Relaxed point defects in Tl3IrCl6 (P21/c)

Each is one defect in a periodic cell, named by the atoms that it adds and removes. Nearby atoms may have rearranged, and its site needn't be the most stable one. Unless it was free, the lattice is the bulk crystal's, which may come from another functional.

Pb in place of one Tl atom (Cl36Ir6PbTl17, charge +1), loosely relaxed in HSE06:
60
Lattice="6.6678 8.0075 0.1363 7.1322 0 10.3984 6.2034 -8.0075 -10.1259" pbc="T T T"
Ir 9.531 -4.007 -10.053
Cl 8.912 -3.553 -7.842
Tl 5.988 -4.569 -7.6
Tl 10.049 -0.664 -7.608
Cl 13.619 0.424 -7.001
Cl 11.994 -2.033 -5.452
Cl 10.991 1.174 -5.046
Tl 9.73 -4.107 -4.945
Ir 6.537 0.029 -4.905
Ir 13.006 -0.013 -4.791
Cl 8.521 -1.166 -4.51
Cl 15.007 -1.182 -4.482
Cl 7.358 -6.011 -4.277
Cl 7.623 1.985 -4.188
Cl 5.863 -0.388 -2.705
Cl 12.311 -0.424 -2.58
Tl 6.856 -3.366 -2.482
Pb 9.637 0.665 -2.522
Tl 13.569 -3.402 -2.3
Tl 16.267 0.661 -2.187
Cl 10.584 3.39 -2.132
Cl 10.672 -4.386 -2.046
Cl 9.029 -1.879 -0.59
Cl 8.956 5.884 -0.56
Cl 15.719 -1.963 -0.318
Cl 8 2.62 -0.275
Cl 14.689 2.884 -0.053
Cl 14.639 -5.161 0.043
Tl 0.044 -0.015 0.002
Ir 10.005 -3.913 0.147
Ir 9.965 3.859 0.086
Cl 5.267 -2.916 0.281
Tl 6.57 -0.105 0.263
Tl 13.476 0.006 0.362
Cl 5.358 5.144 0.381
Cl 12.001 -2.728 0.511
Cl 10.995 1.851 0.724
Cl 4.281 1.957 0.742
Cl 10.991 -5.927 0.848
Cl 9.307 -3.447 2.333
Cl 9.368 4.301 2.305
Tl 3.668 -0.671 2.667
Tl 6.453 3.348 2.714
Tl 10.479 -0.545 2.796
Tl 13.102 3.4 2.755
Cl 7.558 0.418 3.076
Cl 14.335 0.476 3.289
Cl 12.651 -1.969 4.807
Cl 12.574 5.977 4.785
Cl 4.89 1.144 4.926
Cl 11.693 1.236 5.136
Tl 10.239 -3.841 5.199
Ir 6.91 0.005 5.283
Tl 10.215 4.006 5.302
Cl 8.928 -1.134 5.634
Cl 7.911 2.036 5.914
Cl 6.279 -0.389 7.505
Tl 13.924 4.657 7.904
Tl 10.05 0.636 7.97
Cl 11.047 3.567 8.246

Pb in place of one Tl atom (Cl36Ir6PbTl17, atomic moments summing to 0.9 μB), relaxed in HSE06:
60
Lattice="6.6678 8.0075 0.1363 7.1322 0 10.3984 6.2034 -8.0075 -10.1259" pbc="T T T"
Cl 8.358 -2.848 -8.365
Tl 10.264 -0.464 -7.365
Cl 13.507 0.363 -6.987
Tl 9.467 -4.075 -5.622
Cl 11.955 -2.038 -5.217
Ir 6.516 0.013 -4.905
Cl 11.04 1.232 -4.902
Ir 13.037 0.004 -4.721
Cl 15.026 -1.208 -4.515
Cl 7.453 -5.986 -4.361
Cl 8.461 -1.203 -4.373
Cl 7.423 1.795 -3.654
Cl 5.431 -0.853 -3.017
Tl 13.145 -3.464 -2.521
Cl 12.553 -0.322 -2.44
Cl 10.228 -4.171 -2.261
Tl 7.069 -3.437 -2.274
Pb 9.747 0.716 -2.163
Tl 16.318 0.786 -2.218
Tl 6.978 4.674 -2.199
Cl 10.447 3.695 -2.075
Cl 16.019 -2.33 -1.195
Cl 8.614 -1.2 -0.51
Cl 14.689 -5.178 -0.16
Tl 5.952 0.259 -0.139
Tl 0.12 0.004 0.002
Cl 8.171 2.582 -0.037
Cl 8.986 5.87 -0.032
Ir 9.916 -3.988 0.076
Cl 14.665 2.676 0.075
Cl 11.831 -2.615 0.24
Ir 10.138 3.856 0.238
Ir 16.648 -3.984 0.343
Cl 5.398 -2.843 0.345
Cl 11.289 1.802 0.434
Cl 11.132 -6.321 0.542
Cl 5.28 5.216 0.559
Tl 13.97 -0.35 0.67
Cl 3.918 2.377 1.635
Tl 12.864 -4.601 2.363
Cl 9.504 -3.641 2.358
Tl 10.171 -0.515 2.438
Cl 9.835 3.965 2.573
Tl 3.649 -0.809 2.743
Cl 7.168 0.168 2.847
Tl 13.148 3.465 2.835
Tl 6.801 3.36 2.857
Cl 14.678 0.855 3.563
Cl 12.805 -1.776 4.222
Cl 12.366 5.947 4.945
Cl 4.887 1.222 4.962
Cl 11.712 1.261 5.015
Tl 10.625 -3.753 5.188
Ir 6.848 -0.044 5.162
Cl 8.823 -1.306 5.362
Cl 8.043 1.95 5.523
Tl 10.361 4.041 6.096
Cl 6.472 -0.261 7.464
Tl 9.804 0.417 7.668
Cl 11.595 2.881 8.772

Pb in place of one Tl atom (Cl36Ir6PbTl17, charge -1), relaxed in HSE06:
60
Lattice="6.6678 8.0075 0.1363 7.1322 0 10.3984 6.2034 -8.0075 -10.1259" pbc="T T T"
Tl 12.906 -0.036 -9.887
Tl 10.182 -0.872 -7.026
Cl 13.42 0.047 -6.969
Tl 9.46 -4.18 -5.927
Tl 4.087 -3.58 -5.388
Cl 12.028 -2.079 -4.851
Ir 6.566 0.022 -4.944
Cl 11.042 1.182 -4.859
Ir 13.082 0.022 -4.661
Cl 7.455 -5.885 -4.587
Cl 15.101 -1.131 -4.455
Cl 8.4 -1.362 -4.435
Cl 5.319 -1.154 -3.341
Cl 7.346 1.543 -3.329
Cl 12.79 0.004 -2.329
Tl 13.143 -3.163 -2.194
Tl 16.255 0.867 -2.205
Tl 7.238 -3.511 -2.128
Pb 9.875 0.825 -2.064
Cl 10.393 3.818 -2.136
Cl 10.35 -4.142 -1.988
Cl 16.151 -2.373 -1.289
Cl 8.458 -0.991 -0.605
Cl 14.764 -5.287 -0.46
Tl 5.851 0.268 -0.465
Cl 8.2 2.614 -0.059
Cl 8.937 5.936 -0.04
Ir 10.132 3.938 0.197
Ir 9.963 -3.671 0.277
Cl 5.373 -2.748 0.323
Cl 11.65 -2.035 0.282
Cl 11.376 1.946 0.355
Cl 14.864 2.812 0.359
Cl 5.278 5.078 0.604
Cl 17.207 0.411 0.694
Tl 14.188 -0.231 0.956
Cl 3.869 2.229 1.495
Tl 11.851 -5.1 1.621
Cl 15.351 -3.062 1.878
Cl 9.403 -3.145 2.491
Tl 10.089 -0.152 2.483
Cl 9.826 3.983 2.531
Tl 3.651 -0.816 2.743
Cl 7.001 -0.001 2.818
Tl 6.776 3.23 2.815
Tl 13.201 3.621 2.888
Cl 12.953 -1.45 3.793
Cl 14.936 1.146 3.803
Cl 4.914 1.24 4.981
Cl 11.835 1.396 5.032
Cl 12.287 5.913 5.114
Ir 6.832 -0.089 5.163
Cl 8.786 -1.404 5.376
Cl 8.111 1.866 5.364
Tl 10.179 4.069 6.16
Cl 6.557 -0.151 7.49
Tl 9.813 0.41 7.59
Tl 14.137 4.732 8.072
Cl 11.689 2.9 8.643
Ir 10.457 3.928 10.354
